Relaxed surfaces of WN (Pm-3m)

Miller indices refer to the conventional cell with roughly a = 4.1 Å. A slab's termination, or an adsorbate's site, needn't be the most stable one. Unless it was free, the lattice is the bulk crystal's, which may come from another functional.

A (100) slab (6 N and 6 W atoms), relaxed in RPBE with the first 6 atoms held:
12
Lattice="4.1375 0 0 0 4.1375 0 0 0 20.9463" pbc="T T F"
N 0 0 9.439
W 2.069 0 9.439
W 0 2.069 9.439
N 2.069 0 11.508
N 0 2.069 11.508
W 2.069 2.069 11.508
N 2.069 0 7.432
N 0 2.069 7.432
W 2.069 2.069 7.541
W 2.069 0 13.425
W 0 2.069 13.425
N 0 0 13.886

A (100) slab (6 N and 6 W atoms), relaxed in RPBE with the first 6 atoms held:
12
Lattice="4.1375 0 0 0 4.1375 0 0 0 20.9463" pbc="T T F"
N 2.069 0 6.182
N 0 2.069 6.182
W 2.069 2.069 6.291
N 0 0 8.189
W 2.069 0 8.189
W 0 2.069 8.189
N 2.069 0 10.401
N 0 2.069 10.401
W 2.069 2.069 10.455
W 2.069 0 12.32
W 0 2.069 12.32
N 0 0 12.795

A (100) slab (6 N and 6 W atoms), relaxed in RPBE with the first 6 atoms held:
12
Lattice="4.1375 0 0 0 4.1375 0 0 0 20.9463" pbc="T T F"
N 0 0 5.811
W 2.069 0 6.271
W 0 2.069 6.271
N 2.069 0 8.189
N 0 2.069 8.189
W 2.069 2.069 8.189
N 0 0 10.278
W 2.069 0 10.477
W 0 2.069 10.477
W 2.069 2.069 12.311
N 2.069 0 12.431
N 0 2.069 12.431

A (100) slab with H added as an adsorbate (1 H, 12 N and 12 W atoms), relaxed in RPBE with the first 12 atoms held:
25
Lattice="4.1375 4.1375 0 -4.1375 4.1375 0 0 0 20.9463" pbc="T T F"
N 0 0 5.811
N 0 4.138 5.811
W 0 2.069 6.271
W -2.069 4.138 6.271
W 2.069 4.138 6.271
W 0 6.206 6.271
W -2.069 2.069 8.189
N 0 2.069 8.189
W 2.069 2.069 8.189
N -2.069 4.138 8.189
N 2.069 4.138 8.189
N 0 6.206 8.189
N -4.124 4.138 10.272
N -0.01 4.138 10.283
W 0 2.086 10.442
W -2.077 4.138 10.391
W 2.093 4.138 10.375
W 0 6.189 10.442
W 2.121 2.16 12.284
W 2.121 6.115 12.284
N 0.009 2.082 12.418
N 2.088 4.138 12.416
N 0.009 6.193 12.418
N -2.181 4.138 12.494
H -3.153 4.138 12.839

A (100) slab with H added as an adsorbate (1 H, 12 N and 12 W atoms), relaxed in RPBE with the first 12 atoms held:
25
Lattice="4.1375 4.1375 0 -4.1375 4.1375 0 0 0 20.9463" pbc="T T F"
N 0 2.069 6.182
N -2.069 4.138 6.182
N 2.069 4.138 6.182
N 0 6.206 6.182
W -2.069 2.069 6.291
W 2.069 2.069 6.291
N 0 0 8.189
W 0 2.069 8.189
W -2.069 4.138 8.189
N 0 4.138 8.189
W 2.069 4.138 8.189
W 0 6.206 8.189
W -2.069 2.069 10.411
N 0.002 2.069 10.4
W 2.069 2.069 10.44
N -2.069 4.14 10.4
N 2.069 4.136 10.4
N -0.002 6.206 10.4
W -0.009 2.069 12.325
W -2.069 4.128 12.325
W 2.069 4.147 12.325
W 0.009 6.206 12.325
N 0 0 12.773
N 0 4.138 12.773
H -2.069 2.069 12.949

A (100) slab with OH added as an adsorbate (1 H, 12 N, 1 O and 12 W atoms), relaxed in RPBE with the first 12 atoms held:
26
Lattice="4.1375 4.1375 0 -4.1375 4.1375 0 0 0 20.9463" pbc="T T F"
N 0 2.069 6.182
N -2.069 4.138 6.182
N 2.069 4.138 6.182
N 0 6.206 6.182
W -2.069 2.069 6.291
W 2.069 2.069 6.291
N 0 0 8.189
W 0 2.069 8.189
W -2.069 4.138 8.189
N 0 4.138 8.189
W 2.069 4.138 8.189
W 0 6.206 8.189
N 0 2.064 10.419
N -2.068 4.14 10.375
N 2.068 4.14 10.376
N 0 6.208 10.355
W -1.985 2.072 10.453
W 1.986 2.071 10.453
W 0 6.214 12.244
W -2.07 4.136 12.285
W 2.07 4.137 12.286
W 0 2.099 12.562
N 0 4.197 12.734
N 0 8.232 12.741
O 0.007 2.119 14.541
H -0.003 1.27 15.006

A (100) slab with OH added as an adsorbate (1 H, 12 N, 1 O and 12 W atoms), relaxed in RPBE with the first 12 atoms held:
26
Lattice="4.1375 4.1375 0 -4.1375 4.1375 0 0 0 20.9463" pbc="T T F"
N 0 2.069 6.182
N -2.069 4.138 6.182
N 2.069 4.138 6.182
N 0 6.206 6.182
W -2.069 2.069 6.291
W 2.069 2.069 6.291
N 0 0 8.189
W 0 2.069 8.189
W -2.069 4.138 8.189
N 0 4.138 8.189
W 2.069 4.138 8.189
W 0 6.206 8.189
W -2.046 2.092 10.435
N -0.012 2.07 10.431
N -2.064 4.125 10.431
N 2.062 4.129 10.355
N -0.009 6.203 10.355
W 2.043 2.042 10.468
W 2.053 4.182 12.258
W 0.043 6.195 12.259
W 0.004 2.051 12.388
W -2.079 4.143 12.389
N 4.064 4.065 12.669
N -0.001 4.136 12.811
O -2.773 5.5 14.035
H 2.025 2.025 14.313

A (100) slab with OH added as an adsorbate (1 H, 12 N, 1 O and 12 W atoms), relaxed in RPBE with the first 12 atoms held:
26
Lattice="4.1375 4.1375 0 -4.1375 4.1375 0 0 0 20.9463" pbc="T T F"
N 0 2.069 6.182
N -2.069 4.138 6.182
N 2.069 4.138 6.182
N 0 6.206 6.182
W -2.069 2.069 6.291
W 2.069 2.069 6.291
N 0 0 8.189
W 0 2.069 8.189
W -2.069 4.138 8.189
N 0 4.138 8.189
W 2.069 4.138 8.189
W 0 6.206 8.189
N 0.016 2.069 10.433
W 2.056 2.069 10.442
N -2.07 4.14 10.398
N 2.068 4.135 10.398
N 0.008 6.206 10.365
W -2.045 2.069 10.473
W 2.068 4.112 12.317
W -2.07 4.163 12.317
W -0.046 6.206 12.269
W 0 2.069 12.385
N 0.023 4.173 12.76
N 0.023 8.239 12.76
O -1.464 2.069 13.98
H -1.087 2.069 14.881
